Relaxed structures: Cs2PtF4Cl2

In Cs2PtF4Cl2, a fraction x of the Cl atoms was replaced by Br. Every composition used one cell of 9 atoms with 2 of these sites, and the atoms and the lattice relaxed.

Cs2PtF4Cl2 (I4/mmm), relaxed in HSE06 (VASP):
{"group": "I4/mmm", "cell": {"a": 7.111, "c": 8.691}, "sites": [["Cl", "4e", 0, 0, 0.2648], ["Cs", "4d", 0, 0.5, 0.25], ["F", "8h", 0.1942, 0.1942, 0], ["Pt", "2a", 0, 0, 0]]}

Cs2PtF4Cl2 (I4/mmm), relaxed in PBEsol (GPAW):
{"group": "I4/mmm", "cell": {"a": 6.958, "c": 8.39}, "sites": [["Cl", "4e", 0, 0, 0.2745], ["Cs", "4d", 0, 0.5, 0.25], ["F", "8h", 0.1986, 0.1986, 0], ["Pt", "2a", 0, 0, 0]]}

Cs2PtF4Cl2 (I4/mmm), relaxed in N12 (VASP):
{"group": "I4/mmm", "cell": {"a": 7.058, "c": 8.695}, "sites": [["Cl", "4e", 0, 0, 0.2634], ["Cs", "4d", 0, 0.5, 0.25], ["F", "8h", 0.1955, 0.1955, 0], ["Pt", "2a", 0, 0, 0]]}

Cs2PtF4BrCl (I4mm), relaxed in PBEsol (GPAW):
{"group": "I4mm", "cell": {"a": 7.063, "c": 8.287}, "sites": [["Br", "2a", 0, 0, 0.2964], ["Cl", "2a", 0, 0, 0.7215], ["Cs", "4b", 0, 0.5, 0.2401], ["F", "8c", 0.1958, 0.1958, 0.0002], ["Pt", "2a", 0, 0, 0.001]]}

Cs2PtF4BrCl (I4mm), relaxed in r2SCAN (VASP):
{"group": "I4mm", "cell": {"a": 7.144, "c": 8.263}, "sites": [["Br", "2a", 0, 0, 0.298], ["Cl", "2a", 0, 0, 0.7191], ["Cs", "4b", 0, 0.5, 0.2414], ["F", "8c", 0.1949, 0.1949, 0.9999], ["Pt", "2a", 0, 0, 0.0008]]}

Cs2PtF4BrCl (I4mm), relaxed in N12 (VASP):
{"group": "I4mm", "cell": {"a": 7.166, "c": 8.631}, "sites": [["Br", "2a", 0, 0, 0.2843], ["Cl", "2a", 0, 0, 0.7352], ["Cs", "4b", 0, 0.5, 0.235], ["F", "8c", 0.1928, 0.1928, 0.002], ["Pt", "2a", 0, 0, 0.0024]]}

Cs2PtF4Br2 (I4/mmm), unstable to distortion according to a learned potential, relaxed in PBEsol (GPAW):
{"group": "I4/mmm", "cell": {"a": 7.147, "c": 8.295}, "sites": [["Br", "4e", 0, 0, 0.2966], ["Cs", "4d", 0, 0.5, 0.25], ["F", "8h", 0.1937, 0.1937, 0], ["Pt", "2a", 0, 0, 0]]}

Cs2PtF4Br2 (I4/mmm), unstable to distortion according to a learned potential, relaxed in r2SCAN (VASP):
{"group": "I4/mmm", "cell": {"a": 7.224, "c": 8.35}, "sites": [["Br", "4e", 0, 0, 0.2953], ["Cs", "4d", 0, 0.5, 0.25], ["F", "8h", 0.1929, 0.1929, 0], ["Pt", "2a", 0, 0, 0]]}

Cs2PtF4Br2 (I4/mmm), unstable to distortion according to a learned potential, relaxed in N12 (VASP):
{"group": "I4/mmm", "cell": {"a": 7.257, "c": 8.568}, "sites": [["Br", "4e", 0, 0, 0.2857], ["Cs", "4d", 0, 0.5, 0.25], ["F", "8h", 0.1905, 0.1905, 0], ["Pt", "2a", 0, 0, 0]]}
